Relaxed structures: P213 RhSi(111) on I41/amd HfSiO4(100)

2 cells of RhSi(111) on 2 of HfSiO4(100), with [10-1] along [010]; the film is strained by +4.1% and −0.9% in the plane and −0.5% along its normal. The learned potential PET-MAD placed the film on the substrate, for up to three pairs of terminations. DFT then relaxed up to 6 Å on each side of the interface, with the rest of the substrate held and the rest of the film rigid, and the same atoms of each slab alone.

The interface (24 Hf, 96 O, 40 Rh and 64 Si atoms), relaxed in r2SCAN+rVV10:
224
Lattice="0 6.557 0 -11.925 0 0 0 0 48" pbc="T T F"
O -6.214 0.001 7.422
O -0.252 0.001 7.422
O -7.203 3.277 7.422
O -1.241 3.277 7.422
O -8.563 1.182 8.475
O -2.6 1.182 8.475
O -10.816 2.094 8.473
O -4.853 2.094 8.473
Si -5.999 3.277 8.478
Si -0.037 3.277 8.478
O -10.817 4.462 8.473
O -4.854 4.462 8.473
O -8.564 5.371 8.473
O -2.601 5.371 8.473
Si -7.418 6.555 8.479
Si -1.455 6.555 8.479
Hf -8.875 3.277 8.655
Hf -2.912 3.277 8.655
Hf -10.506 6.556 8.655
Hf -4.543 6.556 8.655
O -6.978 3.279 9.828
O -1.015 3.279 9.828
O -6.438 6.555 9.827
O -0.475 6.555 9.827
O -9.338 3.279 10.675
O -3.375 3.279 10.675
O -10.043 6.555 10.675
O -4.08 6.555 10.675
Hf -5.984 0 11.879
Hf -0.022 0 11.879
O -7.882 1.214 11.89
O -1.919 1.214 11.89
O -11.498 2.063 11.891
O -5.535 2.063 11.891
Si -10.425 3.277 11.887
Hf -7.432 3.279 11.879
Si -4.463 3.277 11.887
Hf -1.469 3.279 11.879
O -11.497 4.492 11.891
O -5.534 4.492 11.891
O -7.881 5.342 11.89
O -1.919 5.342 11.89
Si -8.953 6.556 11.887
Si -2.991 6.556 11.887
O -10.021 0 13.102
O -4.058 0 13.102
O -9.358 3.279 13.102
O -3.395 3.279 13.102
O -6.376 0 13.954
O -0.414 0 13.954
O -7.039 3.279 13.954
O -1.077 3.279 13.954
Hf -10.434 0 15.167
Si -7.453 0 15.167
Hf -4.472 0 15.167
Si -1.491 0 15.167
O -8.53 1.213 15.167
O -2.567 1.213 15.167
O -10.848 2.065 15.167
O -4.886 2.065 15.167
Hf -8.944 3.279 15.167
Si -5.963 3.279 15.167
Hf -2.981 3.279 15.167
Si 0 3.279 15.167
O -10.848 4.492 15.167
O -4.886 4.492 15.167
O -8.53 5.344 15.167
O -2.567 5.344 15.167
O -6.376 0 16.381
O -0.414 0 16.381
O -7.039 3.279 16.381
O -1.077 3.279 16.381
O -10.021 0 17.233
O -4.058 0 17.233
O -9.358 3.279 17.233
O -3.395 3.279 17.233
Si -8.944 0 18.446
Hf -5.963 0 18.446
Si -2.981 0 18.446
Hf 0 0 18.446
O -7.867 1.213 18.446
O -1.904 1.213 18.446
O -11.511 2.065 18.446
O -5.549 2.065 18.446
Si -10.434 3.279 18.446
Hf -7.453 3.279 18.446
Si -4.472 3.279 18.446
Hf -1.491 3.279 18.446
O -11.511 4.492 18.446
O -5.549 4.492 18.446
O -7.867 5.344 18.446
O -1.904 5.344 18.446
O -10.021 0 19.659
O -4.058 0 19.659
O -9.358 3.279 19.659
O -3.395 3.279 19.659
O -6.376 0 20.511
O -0.414 0 20.511
O -7.039 3.279 20.511
O -1.077 3.279 20.511
O -8.518 1.209 21.722
O -2.551 1.213 21.722
O -10.856 2.061 21.719
O -4.892 2.06 21.719
Hf -8.956 3.274 21.713
Si -5.962 3.273 21.717
Hf -2.982 3.274 21.727
Si -0.005 3.276 21.731
O -10.858 4.492 21.717
O -4.892 4.487 21.728
O -8.515 5.337 21.721
O -2.552 5.338 21.732
Hf -10.414 6.554 21.721
Si -7.438 6.552 21.743
Hf -4.471 6.554 21.734
Si -1.483 6.555 21.724
O -0.389 0.001 22.933
O -7.055 3.255 22.926
O -1.075 3.277 22.957
O -6.367 6.549 22.964
O -4.012 0.011 23.769
O -3.404 3.241 23.779
O -9.386 3.286 23.763
O -9.971 6.545 23.781
Hf -7.457 3.266 24.938
O -5.568 4.455 24.948
Hf -11.878 0.003 24.962
O -1.856 1.192 25.042
O -11.52 2.085 25.039
Si -10.411 3.279 25.041
Si -4.458 3.26 25.031
Hf -1.519 3.273 25.02
O -1.841 5.351 25.021
Si -2.949 6.544 24.999
O -7.837 1.19 25.076
O -5.57 2.062 25.074
O -11.511 4.479 25.083
O -7.851 5.341 25.083
Hf -5.918 6.528 25.081
Si -8.943 6.552 25.063
O -10.139 0.019 26.148
O -9.218 3.255 26.125
O -3.354 3.294 26.193
O -4.055 6.492 26.156
Rh -10.833 0.312 28.124
Rh -0.364 2.809 28.098
Rh -4.726 3.633 28.149
Rh -6.346 6.066 28.108
Rh -9.288 2.843 28.196
Rh -3.404 6.17 28.162
Si -1.2 0.479 28.612
Si -7.069 3.767 28.68
Si -8.08 0.931 28.789
Si -5.089 1.416 28.811
Si -2.152 4.228 28.759
Si -11.017 4.654 28.845
Rh -2.771 2.058 29.602
Rh -8.736 5.335 29.608
Si -10.745 1.996 29.819
Si -4.803 5.298 29.826
Rh -6.543 0.381 30.74
Rh -8.218 2.744 30.687
Rh -5.264 2.972 30.735
Rh -0.586 3.658 30.719
Rh -2.276 6.021 30.654
Rh -11.22 6.247 30.733
Si -8.937 0.399 31.482
Si -4.046 0.977 31.482
Si -1.056 1.409 31.485
Si -2.975 3.682 31.472
Si -10.007 4.25 31.482
Si -7.01 4.689 31.493
Rh -10.639 2.036 32.295
Rh -4.673 5.314 32.293
Si -6.684 2.042 32.485
Si -0.728 5.316 32.475
Rh -2.523 0.373 33.349
Rh -4.261 2.695 33.346
Rh -8.485 3.652 33.349
Rh -10.223 5.973 33.346
Rh -1.288 2.98 33.361
Rh -7.251 6.258 33.361
Si -4.944 0.374 34.166
Si -0.065 0.985 34.171
Si -8.991 1.408 34.178
Si -10.907 3.653 34.166
Si -6.028 4.264 34.171
Si -3.028 4.686 34.178
Rh -6.663 2.032 34.93
Rh -0.701 5.31 34.93
Si -2.703 2.026 35.147
Si -8.665 5.305 35.147
Rh -10.51 0.362 36.027
Rh -0.208 2.753 36.045
Rh -4.548 3.641 36.027
Rh -6.17 6.032 36.045
Rh -9.188 2.921 36.068
Rh -3.225 6.199 36.068
Si -0.93 0.392 36.822
Si -6.892 3.67 36.822
Si -7.927 1.009 36.882
Si -4.944 1.401 36.859
Si -1.964 4.288 36.882
Si -10.906 4.68 36.859
Rh -2.611 2.043 37.493
Rh -8.574 5.321 37.493
Si -10.627 1.997 37.739
Si -4.664 5.276 37.739
Rh -6.596 0.394 38.847
Rh -5.088 2.819 38.799
Rh -8.005 2.855 38.809
Rh -0.634 3.672 38.847
Rh -11.05 6.097 38.799
Rh -2.043 6.134 38.809
Si -8.88 0.45 39.462
Si -3.927 0.918 39.486
Si -0.807 1.418 39.543
Si -2.917 3.729 39.462
Si -9.889 4.196 39.486
Si -6.77 4.697 39.543
Rh -10.501 2.034 39.965
Rh -4.538 5.312 39.965
Si -6.538 2.047 40.612
Si -0.575 5.326 40.612

The strained slab of P213 RhSi(111) alone (40 Rh and 40 Si atoms), relaxed in r2SCAN+rVV10:
80
Lattice="0 6.557 0 -11.925 0 0 0 0 25.6" pbc="T T F"
Rh -10.709 0.383 6.588
Rh -9.273 2.8 6.607
Rh -0.221 2.77 6.574
Rh -4.746 3.661 6.588
Rh -6.183 6.048 6.574
Rh -3.31 6.079 6.607
Si -1.094 0.405 7.047
Si -7.056 3.684 7.047
Si -8.048 0.876 7.113
Si -4.979 1.407 7.14
Si -2.085 4.154 7.113
Si -10.941 4.686 7.14
Rh -2.715 2.005 7.945
Rh -8.677 5.284 7.945
Si -10.704 1.989 8.26
Si -4.742 5.268 8.26
Rh -6.584 0.339 9.133
Rh -8.134 2.737 9.108
Rh -0.622 3.618 9.133
Rh -2.172 6.016 9.108
Rh -5.196 2.858 9.164
Rh -11.159 6.137 9.164
Si -8.905 0.355 9.877
Si -3.949 0.938 9.905
Si -0.988 1.374 9.916
Si -2.943 3.634 9.877
Si -9.912 4.216 9.905
Si -6.951 4.653 9.916
Rh -10.582 2.001 10.681
Rh -4.619 5.279 10.681
Si -6.631 1.989 10.895
Si -0.669 5.268 10.895
Rh -2.447 0.338 11.776
Rh -4.186 2.66 11.774
Rh -1.213 2.945 11.788
Rh -8.41 3.617 11.776
Rh -10.148 5.938 11.774
Rh -7.176 6.224 11.788
Si -4.869 0.34 12.593
Si -11.915 0.95 12.599
Si -8.916 1.373 12.606
Si -10.832 3.618 12.593
Si -5.952 4.229 12.599
Si -2.953 4.651 12.606
Rh -6.588 1.997 13.358
Rh -0.626 5.275 13.358
Si -2.628 1.991 13.575
Si -8.59 5.27 13.575
Rh -10.435 0.328 14.454
Rh -0.132 2.718 14.473
Rh -9.113 2.886 14.496
Rh -4.473 3.606 14.454
Rh -6.095 5.997 14.473
Rh -3.15 6.164 14.496
Si -0.855 0.357 15.249
Si -6.817 3.635 15.249
Si -7.852 0.974 15.31
Si -4.869 1.366 15.287
Si -1.889 4.253 15.31
Si -10.831 4.645 15.287
Rh -2.536 2.008 15.921
Rh -8.498 5.286 15.921
Si -10.551 1.962 16.166
Si -4.589 5.241 16.166
Rh -7.93 2.82 17.237
Rh -5.013 2.784 17.227
Rh -10.975 6.062 17.227
Rh -1.968 6.099 17.237
Rh -6.521 0.359 17.275
Rh -0.559 3.638 17.275
Si -8.805 0.415 17.89
Si -3.852 0.883 17.914
Si -2.842 3.694 17.89
Si -9.814 4.161 17.914
Si -0.732 1.383 17.971
Si -6.695 4.662 17.971
Rh -10.426 1.999 18.393
Rh -4.463 5.277 18.393
Si -6.463 2.012 19.04
Si -0.5 5.291 19.04

The interface (24 Hf, 96 O, 40 Rh and 64 Si atoms), relaxed in r2SCAN+rVV10:
224
Lattice="0 6.557 0 -11.925 0 0 0 0 46.08" pbc="T T F"
O -6.214 0.001 6.932
O -0.252 0.001 6.932
O -7.203 3.277 6.932
O -1.241 3.277 6.932
O -8.563 1.182 7.985
O -2.6 1.182 7.985
O -10.816 2.094 7.983
O -4.853 2.094 7.983
Si -5.999 3.277 7.989
Si -0.037 3.277 7.989
O -10.817 4.462 7.983
O -4.854 4.462 7.983
O -8.564 5.371 7.983
O -2.601 5.371 7.983
Si -7.418 6.555 7.989
Si -1.455 6.555 7.989
Hf -8.875 3.277 8.166
Hf -2.912 3.277 8.166
Hf -10.506 6.556 8.166
Hf -4.543 6.556 8.166
O -6.978 3.279 9.338
O -1.015 3.279 9.338
O -6.438 6.555 9.337
O -0.475 6.555 9.337
O -9.338 3.279 10.185
O -3.375 3.279 10.185
O -10.043 6.555 10.186
O -4.08 6.555 10.186
Hf -5.984 0 11.389
Hf -0.022 0 11.389
O -7.882 1.214 11.4
O -1.919 1.214 11.4
O -11.498 2.063 11.401
O -5.535 2.063 11.401
Si -10.425 3.277 11.398
Hf -7.432 3.279 11.389
Si -4.463 3.277 11.398
Hf -1.469 3.279 11.389
O -11.497 4.492 11.402
O -5.534 4.492 11.402
O -7.881 5.342 11.4
O -1.919 5.342 11.4
Si -8.953 6.556 11.397
Si -2.991 6.556 11.397
O -10.021 0 12.612
O -4.058 0 12.612
O -9.358 3.279 12.612
O -3.395 3.279 12.612
O -6.376 0 13.464
O -0.414 0 13.464
O -7.039 3.279 13.464
O -1.077 3.279 13.464
Hf -10.434 0 14.678
Si -7.453 0 14.678
Hf -4.472 0 14.678
Si -1.491 0 14.678
O -8.53 1.213 14.678
O -2.567 1.213 14.678
O -10.848 2.065 14.678
O -4.886 2.065 14.678
Hf -8.944 3.279 14.678
Si -5.963 3.279 14.678
Hf -2.981 3.279 14.678
Si 0 3.279 14.678
O -10.848 4.492 14.678
O -4.886 4.492 14.678
O -8.53 5.344 14.678
O -2.567 5.344 14.678
O -6.376 0 15.891
O -0.414 0 15.891
O -7.039 3.279 15.891
O -1.077 3.279 15.891
O -10.021 0 16.743
O -4.058 0 16.743
O -9.358 3.279 16.743
O -3.395 3.279 16.743
Si -8.944 0 17.956
Hf -5.963 0 17.956
Si -2.981 0 17.956
Hf 0 0 17.956
O -7.867 1.213 17.956
O -1.904 1.213 17.956
O -11.511 2.065 17.956
O -5.549 2.065 17.956
Si -10.434 3.279 17.956
Hf -7.453 3.279 17.956
Si -4.472 3.279 17.956
Hf -1.491 3.279 17.956
O -11.511 4.492 17.956
O -5.549 4.492 17.956
O -7.867 5.344 17.956
O -1.904 5.344 17.956
O -10.021 0 19.169
O -4.058 0 19.169
O -9.358 3.279 19.169
O -3.395 3.279 19.169
O -6.376 0 20.021
O -0.414 0 20.021
O -7.039 3.279 20.021
O -1.077 3.279 20.021
O -8.522 1.211 21.246
O -2.558 1.216 21.237
O -10.857 2.059 21.226
O -4.884 2.07 21.239
Hf -8.944 3.279 21.234
Si -5.962 3.28 21.229
Hf -2.978 3.28 21.228
Si -0.001 3.277 21.239
O -10.853 4.492 21.225
O -4.887 4.491 21.226
O -2.56 5.339 21.221
O -8.526 5.351 21.248
Hf -10.435 6.555 21.22
Hf -4.472 6.556 21.245
Si -1.492 6.554 21.236
Si -7.436 0.002 21.251
O -7.044 3.294 22.435
O -6.349 0.003 22.458
O -1.06 3.275 22.47
O -0.434 6.533 22.467
O -10.054 0.02 23.296
O -9.388 3.27 23.287
O -3.386 3.329 23.291
O -4.029 6.53 23.298
Si -8.896 0.009 24.408
O -7.863 1.232 24.416
O -5.577 2.08 24.431
Si -4.508 3.279 24.446
O -7.832 5.362 24.39
Si -3.003 0.03 24.549
Hf -0.009 0.004 24.525
O -1.885 1.219 24.488
Hf -7.482 3.303 24.491
O -11.518 4.488 24.502
Hf -5.959 0.023 24.587
O -11.484 2.062 24.591
Si -10.412 3.292 24.555
Hf -1.445 3.281 24.556
O -5.546 4.505 24.564
O -1.923 5.353 24.629
O -3.405 3.172 25.65
O -4.127 0.112 25.703
O -9.281 3.364 25.698
O -9.893 6.479 25.713
Rh -1.168 6.041 27.03
Rh -7.185 2.671 27.183
Si -9.128 6.126 27.237
Si -3.112 2.791 27.27
Rh -6.865 0.013 27.764
Rh -3.785 0.541 27.812
Rh -0.92 3.344 27.796
Rh -9.75 3.883 27.849
Rh -10.926 1.191 27.965
Rh -4.939 4.411 27.954
Si -1.472 1.145 28.611
Si -5.466 2.102 28.598
Si -2.663 4.95 28.627
Si -11.506 5.417 28.584
Si -8.679 1.68 28.688
Si -7.446 4.452 28.651
Rh -3.259 2.744 29.648
Si -11.155 2.878 29.606
Rh -9.217 6.037 29.634
Si -5.202 6.108 29.612
Rh -6.961 1.133 30.447
Rh -2.838 0.126 30.464
Rh -11.812 0.479 30.536
Rh -8.809 3.411 30.496
Rh -5.853 3.772 30.534
Rh -1.016 4.407 30.471
Si -1.56 2.141 31.342
Si -3.474 4.447 31.349
Si -7.528 5.432 31.337
Si -9.434 1.162 31.358
Si -4.632 1.736 31.367
Si -10.594 5.021 31.369
Rh -11.176 2.785 32.095
Rh -5.211 6.067 32.099
Si -7.207 2.792 32.285
Si -1.244 6.07 32.285
Rh -10.752 0.182 33.171
Rh -7.78 0.467 33.185
Rh -3.051 1.139 33.173
Rh -4.79 3.46 33.171
Rh -1.817 3.745 33.185
Rh -9.014 4.417 33.173
Si -5.473 1.14 33.99
Si -0.594 1.751 33.996
Si -9.52 2.173 34.003
Si -11.435 4.418 33.99
Si -6.556 5.029 33.996
Si -3.557 5.452 34.003
Rh -7.181 2.801 34.733
Rh -1.219 6.08 34.733
Si -3.233 2.796 34.929
Si -9.195 6.075 34.929
Rh -6.701 0.208 35.84
Rh -11.005 1.137 35.844
Rh -0.739 3.487 35.84
Rh -5.043 4.415 35.844
Rh -3.774 0.434 35.856
Rh -9.736 3.713 35.856
Si -1.463 1.137 36.63
Si -7.426 4.415 36.63
Si -8.446 1.763 36.659
Si -5.486 2.177 36.656
Si -2.483 5.041 36.659
Si -11.448 5.456 36.656
Rh -3.137 2.804 37.305
Rh -9.1 6.083 37.305
Si -11.106 2.784 37.748
Si -5.143 6.062 37.748
Rh -2.855 0.24 38.507
Rh -11.555 0.521 38.524
Rh -6.919 1.031 38.527
Rh -8.817 3.519 38.507
Rh -5.592 3.8 38.524
Rh -0.957 4.31 38.527
Si -9.355 1.292 39.099
Si -1.34 2.057 39.125
Si -3.393 4.57 39.099
Si -7.302 5.335 39.125
Si -4.676 1.647 39.154
Si -10.638 4.925 39.154

The strained slab of P213 RhSi(111) alone (40 Rh and 40 Si atoms), relaxed in r2SCAN+rVV10:
80
Lattice="0 6.557 0 -11.925 0 0 0 0 25.6" pbc="T T F"
Rh -7.24 2.8 6.736
Rh -1.277 6.079 6.736
Si -3.245 2.798 6.87
Si -9.208 6.076 6.87
Rh -6.945 0.044 7.58
Rh -3.906 0.594 7.618
Rh -10.872 1.118 7.59
Rh -0.982 3.322 7.58
Rh -9.868 3.873 7.618
Rh -4.91 4.397 7.59
Si -1.542 1.136 8.324
Si -8.619 1.737 8.274
Si -5.613 2.155 8.27
Si -7.504 4.415 8.324
Si -2.656 5.016 8.274
Si -11.575 5.433 8.27
Si -11.235 2.799 9.299
Rh -3.245 2.785 9.298
Rh -9.207 6.063 9.298
Si -5.272 6.078 9.299
Rh -2.841 0.142 10.192
Rh -11.814 0.48 10.189
Rh -7.023 1.146 10.18
Rh -8.804 3.421 10.192
Rh -5.852 3.759 10.189
Rh -1.06 4.424 10.18
Si -9.458 1.175 11.037
Si -4.633 1.738 11.028
Si -1.587 2.149 11.032
Si -3.496 4.453 11.037
Si -10.595 5.017 11.028
Si -7.55 5.428 11.032
Rh -11.198 2.785 11.774
Rh -5.235 6.063 11.774
Si -7.22 2.788 11.974
Si -1.258 6.067 11.974
Rh -10.765 0.178 12.86
Rh -7.793 0.464 12.874
Rh -3.065 1.135 12.862
Rh -4.803 3.457 12.86
Rh -1.83 3.742 12.874
Rh -9.027 4.414 12.862
Si -5.486 1.137 13.679
Si -0.607 1.748 13.685
Si -9.533 2.17 13.692
Si -11.449 4.415 13.679
Si -6.57 5.026 13.685
Si -3.571 5.448 13.692
Rh -7.195 2.798 14.422
Rh -1.232 6.077 14.422
Si -3.246 2.793 14.618
Si -9.209 6.072 14.618
Rh -6.715 0.205 15.529
Rh -3.787 0.431 15.545
Rh -11.019 1.133 15.533
Rh -0.752 3.483 15.529
Rh -9.75 3.71 15.545
Rh -5.056 4.412 15.533
Si -1.477 1.133 16.319
Si -8.459 1.76 16.348
Si -5.499 2.174 16.345
Si -7.439 4.412 16.319
Si -2.497 5.038 16.348
Si -11.462 5.453 16.345
Rh -3.15 2.801 16.994
Rh -9.113 6.08 16.994
Si -11.119 2.78 17.436
Si -5.157 6.059 17.436
Rh -2.868 0.237 18.196
Rh -11.568 0.518 18.213
Rh -6.933 1.028 18.216
Rh -8.831 3.515 18.196
Rh -5.606 3.796 18.213
Rh -0.97 4.306 18.216
Si -9.369 1.288 18.787
Si -4.689 1.643 18.843
Si -1.353 2.053 18.814
Si -3.406 4.567 18.787
Si -10.652 4.922 18.843
Si -7.316 5.332 18.814

The interface (24 Hf, 96 O, 40 Rh and 64 Si atoms), relaxed in r2SCAN+rVV10:
224
Lattice="0 6.557 0 -11.925 0 0 0 0 46.08" pbc="T T F"
O -6.214 0.001 6.599
O -0.252 0.001 6.599
O -7.203 3.277 6.599
O -1.241 3.277 6.599
O -10.817 4.462 7.65
O -4.854 4.462 7.65
O -8.563 1.182 7.652
O -2.6 1.182 7.652
O -10.816 2.094 7.651
O -4.853 2.094 7.651
Si -5.999 3.277 7.655
Si -0.037 3.277 7.655
O -8.564 5.371 7.65
O -2.601 5.371 7.65
Si -7.418 6.555 7.656
Si -1.455 6.555 7.656
Hf -8.875 3.277 7.833
Hf -2.912 3.277 7.833
Hf -10.506 6.556 7.832
Hf -4.543 6.556 7.832
O -6.978 3.279 9.005
O -1.015 3.279 9.005
O -6.438 6.555 9.004
O -0.475 6.555 9.004
O -9.338 3.279 9.852
O -3.375 3.279 9.852
O -10.043 6.555 9.853
O -4.08 6.555 9.853
Hf -5.984 0 11.056
Hf -0.022 0 11.056
O -7.882 1.214 11.067
O -1.919 1.214 11.067
O -11.498 2.063 11.068
O -5.535 2.063 11.068
Si -10.425 3.277 11.065
Hf -7.432 3.279 11.056
Si -4.463 3.277 11.065
Hf -1.469 3.279 11.056
O -11.497 4.492 11.069
O -5.534 4.492 11.069
O -7.881 5.342 11.067
O -1.919 5.342 11.067
Si -8.953 6.556 11.064
Si -2.991 6.556 11.064
O -10.021 0 12.279
O -4.058 0 12.279
O -9.358 3.279 12.279
O -3.395 3.279 12.279
O -6.376 0 13.131
O -0.414 0 13.131
O -7.039 3.279 13.131
O -1.077 3.279 13.131
Hf -10.434 0 14.344
Si -7.453 0 14.344
Hf -4.472 0 14.344
Si -1.491 0 14.344
O -8.53 1.213 14.344
O -2.567 1.213 14.344
O -10.848 2.065 14.344
O -4.886 2.065 14.344
Hf -8.944 3.279 14.344
Si -5.963 3.279 14.344
Hf -2.981 3.279 14.344
Si 0 3.279 14.344
O -10.848 4.492 14.344
O -4.886 4.492 14.344
O -8.53 5.344 14.344
O -2.567 5.344 14.344
O -6.376 0 15.558
O -0.414 0 15.558
O -7.039 3.279 15.558
O -1.077 3.279 15.558
O -10.021 0 16.41
O -4.058 0 16.41
O -9.358 3.279 16.41
O -3.395 3.279 16.41
Si -8.944 0 17.623
Hf -5.963 0 17.623
Si -2.981 0 17.623
Hf 0 0 17.623
O -7.867 1.213 17.623
O -1.904 1.213 17.623
O -11.511 2.065 17.623
O -5.549 2.065 17.623
Si -10.434 3.279 17.623
Hf -7.453 3.279 17.623
Si -4.472 3.279 17.623
Hf -1.491 3.279 17.623
O -11.511 4.492 17.623
O -5.549 4.492 17.623
O -7.867 5.344 17.623
O -1.904 5.344 17.623
O -10.021 0 18.836
O -4.058 0 18.836
O -9.358 3.279 18.836
O -3.395 3.279 18.836
O -6.376 0 19.688
O -0.414 0 19.688
O -7.039 3.279 19.688
O -1.077 3.279 19.688
Hf -10.423 -0.001 20.872
Si -7.427 0.001 20.93
Hf -4.476 -0.001 20.93
O -8.518 1.211 20.913
O -2.556 1.218 20.897
O -10.857 2.06 20.889
O -4.891 2.068 20.907
Hf -8.954 3.279 20.891
Si -5.959 3.281 20.889
Hf -2.973 3.28 20.907
Si -0.009 3.277 20.918
O -10.857 4.493 20.892
O -4.89 4.492 20.896
O -2.555 5.336 20.887
O -8.522 5.35 20.911
Si -1.5 6.556 20.888
O -6.348 0 22.144
O -7.051 3.293 22.099
O -0.428 6.55 22.118
O -1.058 3.271 22.154
O -10.053 0.001 22.944
O -9.387 3.269 22.944
O -3.418 3.304 22.952
O -3.986 6.54 22.954
O -7.886 1.223 24.089
Hf -7.49 3.278 24.103
Si -4.524 3.26 24.116
O -7.851 5.34 24.068
Si -8.911 6.549 24.085
Hf -0.009 6.537 24.109
Si -2.975 0.005 24.217
O -1.837 1.188 24.24
O -11.459 2.038 24.247
O -5.618 2.074 24.159
Si -10.389 3.271 24.242
O -11.489 4.48 24.206
Hf -1.426 3.275 24.309
O -5.582 4.475 24.268
O -1.872 5.349 24.265
Hf -5.972 0.007 24.351
O -3.417 3.156 25.301
O -9.21 3.32 25.342
O -9.972 6.463 25.344
O -4.1 0.071 25.357
Si -9.219 6.159 26.892
Si -3.202 2.869 26.95
Rh -6.95 0.226 27.341
Rh -0.976 3.51 27.366
Rh -3.853 0.541 27.459
Rh -9.742 3.819 27.46
Rh -11.184 1.165 27.601
Rh -5.216 4.413 27.582
Si -1.65 1.235 28.171
Si -8.724 1.718 28.189
Si -5.707 2.167 28.183
Si -7.588 4.541 28.236
Si -2.747 5.017 28.169
Si -11.643 5.441 28.18
Si -11.299 2.914 29.184
Rh -9.415 6.08 29.235
Si -5.365 6.158 29.196
Rh -3.466 2.804 29.267
Rh -3.026 0.173 30.09
Rh -7.172 1.153 30.056
Rh -8.991 3.451 30.113
Rh -1.205 4.436 30.063
Rh -0.086 0.501 30.162
Rh -6.062 3.791 30.161
Si -9.631 1.206 30.944
Si -1.742 2.182 30.929
Si -3.661 4.495 30.949
Si -7.712 5.463 30.937
Si -4.831 1.762 30.97
Si -10.788 5.043 30.97
Rh -11.36 2.819 31.694
Rh -5.397 6.1 31.697
Si -7.422 2.811 31.893
Si -1.461 6.096 31.887
Rh -10.928 0.213 32.772
Rh -7.955 0.499 32.786
Rh -3.227 1.17 32.775
Rh -4.965 3.492 32.772
Rh -1.993 3.777 32.786
Rh -9.19 4.449 32.775
Si -5.649 1.172 33.592
Si -0.769 1.783 33.597
Si -9.695 2.205 33.604
Si -11.611 4.45 33.592
Si -6.732 5.061 33.597
Si -3.733 5.484 33.604
Rh -7.368 2.829 34.357
Rh -1.405 6.107 34.357
Si -3.405 2.826 34.538
Si -9.368 6.105 34.538
Rh -6.87 0.25 35.438
Rh -11.202 1.168 35.427
Rh -0.908 3.529 35.438
Rh -5.239 4.446 35.427
Rh -3.949 0.444 35.48
Rh -9.911 3.723 35.48
Si -1.622 1.189 36.259
Si -8.598 1.821 36.321
Si -5.656 2.201 36.288
Si -7.585 4.467 36.259
Si -2.636 5.099 36.321
Si -11.618 5.479 36.288
Rh -3.314 2.853 36.882
Rh -9.276 6.131 36.882
Si -11.329 2.794 37.192
Si -5.367 6.072 37.192
Rh -11.712 0.395 38.135
Rh -2.783 0.38 38.14
Rh -8.746 3.659 38.14
Rh -5.75 3.673 38.135
Rh -7.214 1.117 38.154
Rh -1.252 4.395 38.154
Si -9.492 1.321 38.835
Si -3.53 4.6 38.835
Si -4.714 1.715 38.869
Si -1.422 2.112 38.943
Si -10.676 4.993 38.869
Si -7.385 5.391 38.943
Rh -11.153 2.823 39.453
Rh -5.191 6.101 39.453

The strained slab of P213 RhSi(111) alone (40 Rh and 40 Si atoms), relaxed in r2SCAN+rVV10:
80
Lattice="0 6.557 0 -11.925 0 0 0 0 25.92" pbc="T T F"
Si -3.328 2.746 6.625
Si -9.291 6.024 6.625
Rh -6.966 0.141 7.353
Rh -3.865 0.421 7.387
Rh -11.139 1.019 7.389
Rh -1.003 3.42 7.353
Rh -9.827 3.7 7.387
Rh -5.176 4.298 7.389
Si -1.628 1.127 8.015
Si -8.731 1.628 8.011
Si -5.613 2.07 8.047
Si -7.591 4.405 8.015
Si -2.768 4.906 8.011
Si -11.576 5.348 8.047
Rh -3.335 2.714 9.047
Rh -9.297 5.992 9.047
Si -11.297 2.737 9.052
Si -5.334 6.016 9.052
Rh -2.919 0.072 9.962
Rh -11.896 0.434 9.986
Rh -7.076 1.078 9.957
Rh -8.881 3.351 9.962
Rh -5.933 3.712 9.986
Rh -1.114 4.356 9.957
Si -9.531 1.116 10.782
Si -4.707 1.676 10.787
Si -1.654 2.087 10.781
Si -3.568 4.394 10.782
Si -10.67 4.954 10.786
Si -7.617 5.365 10.781
Rh -11.26 2.728 11.539
Rh -5.297 6.007 11.539
Si -7.302 2.727 11.736
Si -1.339 6.006 11.736
Rh -10.833 0.119 12.616
Rh -7.86 0.404 12.63
Rh -3.132 1.076 12.618
Rh -4.87 3.397 12.616
Rh -1.898 3.683 12.63
Rh -9.095 4.354 12.618
Si -5.554 1.077 13.435
Si -0.674 1.688 13.441
Si -9.6 2.111 13.448
Si -11.516 4.356 13.435
Si -6.637 4.967 13.441
Si -3.638 5.389 13.448
Rh -7.273 2.735 14.2
Rh -1.31 6.013 14.2
Si -3.31 2.732 14.382
Si -9.273 6.01 14.382
Rh -6.775 0.156 15.281
Rh -3.853 0.35 15.324
Rh -11.107 1.073 15.271
Rh -0.813 3.434 15.281
Rh -9.816 3.629 15.324
Rh -5.144 4.352 15.271
Si -1.527 1.094 16.102
Si -5.561 2.106 16.132
Si -7.49 4.373 16.102
Si -11.523 5.385 16.132
Si -8.503 1.726 16.165
Si -2.541 5.005 16.165
Rh -3.219 2.758 16.726
Rh -9.181 6.037 16.726
Si -11.234 2.699 17.036
Si -5.272 5.978 17.036
Rh -11.617 0.3 17.979
Rh -2.688 0.286 17.984
Rh -7.119 1.022 17.998
Rh -8.651 3.564 17.984
Rh -5.655 3.579 17.979
Rh -1.157 4.301 17.998
Si -9.398 1.227 18.678
Si -4.619 1.62 18.713
Si -3.435 4.505 18.678
Si -10.581 4.899 18.713
Si -1.327 2.018 18.787
Si -7.29 5.296 18.787
Rh -11.058 2.728 19.297
Rh -5.096 6.007 19.297
